Relaxed structures: Zn0.9375Mg0.0625Se/Zn0.75Cd0.25S0.4375Se0.5625 on GaAs(001)

Each layer is strained to the substrate's lattice, and an alloy is one quasirandom cell.

Bulk Zn0.75Cd0.25S0.4375Se0.5625, strained in its (001) plane (4 Cd, 7 S, 9 Se and 12 Zn atoms), relaxed in r2SCAN+rVV10:
32
Lattice="7.9917 0 0 0 7.9917 0 0 0 11.2612" pbc="T T T"
Zn 0.084 3.955 0.615
Zn 0.025 0.068 0.674
Zn 3.913 3.922 0.719
Zn 3.982 0.052 0.779
S 1.984 0.116 1.986
S 6.012 0.103 1.954
S 1.971 3.873 2.014
Se 6.019 3.907 1.995
Zn 5.974 1.914 3.427
Zn 2.01 1.975 3.374
Cd 1.977 6.004 3.389
Cd 6.016 6.077 3.478
Se 0.023 1.875 4.772
Se 3.961 1.961 4.872
S 0.034 6.148 4.98
Se 3.965 5.993 5.096
Cd 0.028 4.006 6.264
Zn 0.091 0.012 6.36
Zn 3.897 0.04 6.436
Zn 3.96 3.915 6.373
Se 6.02 0.105 7.688
S 1.962 0.006 7.802
Se 5.922 3.893 7.792
Se 2.058 4 7.902
Zn 1.93 1.914 9.182
Zn 6.069 1.969 9.245
Zn 1.951 6.089 9.217
Cd 6.047 6.026 9.277
Se 3.981 1.958 10.539
S 0.021 1.986 10.552
S 0.136 6.025 10.71
Se 3.875 6.012 10.717

A superlattice of the two layers (6 Cd, 1 Mg, 11 S, 37 Se and 41 Zn atoms), relaxed in r2SCAN:
96
Lattice="7.9917 0 0 0 7.9917 0 0 0 33.9382" pbc="T T T"
Zn 3.984 0.04 0.747
Zn 4.002 3.948 0.736
Zn 7.977 4.019 0.713
Zn 0.005 7.962 0.723
Se 5.995 0.005 2.145
Se 1.989 3.983 2.131
Se 1.989 0.004 2.15
Se 5.994 3.981 2.153
Zn 1.983 2 3.547
Zn 1.997 5.983 3.55
Zn 6.002 1.988 3.569
Zn 5.982 5.992 3.557
Se 0.01 1.996 4.972
Se 3.98 1.995 4.954
Se 3.986 5.99 4.98
Se 7.99 5.99 4.973
Zn 0.014 0.006 6.384
Zn 3.974 0.014 6.379
Zn 0.013 3.985 6.385
Zn 3.975 3.976 6.381
Se 1.996 -0.001 7.826
Se 5.989 0.052 7.765
Se 5.989 3.943 7.766
Se 1.995 3.996 7.826
Zn 1.995 1.998 9.249
Zn 5.99 1.998 9.237
Mg 5.99 5.994 9.24
Zn 1.997 5.994 9.252
Se 3.995 2 10.672
Se 7.987 2 10.67
Se 0.049 5.995 10.715
Se 3.943 5.995 10.719
Zn 0.011 0.013 12.105
Zn 3.983 0.013 12.107
Zn 0.018 3.987 12.105
Zn 3.977 3.988 12.11
Se 1.996 0.003 13.527
Se 1.995 4.001 13.54
Se 5.996 4.012 13.505
Se 5.995 7.985 13.513
Zn 2.001 1.994 14.928
Zn 5.996 2.009 14.902
Zn 1.996 6.006 14.957
Zn 6.001 5.993 14.954
Se 4.004 2.005 16.311
Se 7.99 1.998 16.316
Se 0.004 6.002 16.392
Se 3.997 5.997 16.372
Zn 4.011 0.034 17.75
Zn 7.987 0.044 17.78
Zn 0.049 3.962 17.758
Zn 3.956 3.973 17.756
S 2.02 0.095 19.007
S 5.982 0.102 19.039
S 2.005 3.899 19.062
Se 5.997 3.915 19.122
Zn 2.029 1.97 20.403
Zn 5.963 1.909 20.522
Cd 1.999 6.015 20.47
Cd 6.004 6.094 20.585
Se 0.043 1.867 21.824
Se 3.949 1.962 21.957
S 0.045 6.143 22.056
Se 3.96 5.995 22.203
Cd 0.035 3.993 23.339
Zn 0.099 0.012 23.431
Zn 3.901 0.049 23.53
Zn 3.962 3.911 23.47
Se 6.029 0.108 24.77
S 1.964 0.006 24.886
Se 5.93 3.888 24.882
Se 2.059 3.997 24.993
Zn 1.94 1.909 26.269
Zn 6.068 1.964 26.342
Zn 1.958 6.09 26.305
Cd 6.038 6.028 26.366
Se 3.981 1.943 27.645
S 0.03 1.978 27.632
S 0.138 6.031 27.79
Se 3.871 6.028 27.826
Zn 0.094 3.954 28.943
Zn 0.029 0.071 29.024
Zn 3.904 3.923 29.066
Zn 3.973 0.058 29.185
S 6.038 0.111 30.332
Se 6.03 3.903 30.3
S 1.954 0.12 30.392
S 1.96 3.863 30.365
Zn 1.968 1.992 31.779
Zn 6.021 1.953 31.774
Cd 1.923 5.98 31.764
Cd 6.066 6.045 31.802
Se 3.996 1.989 33.185
Se 7.988 1.987 33.237
S 0.008 5.995 33.415
Se 3.985 5.996 33.364
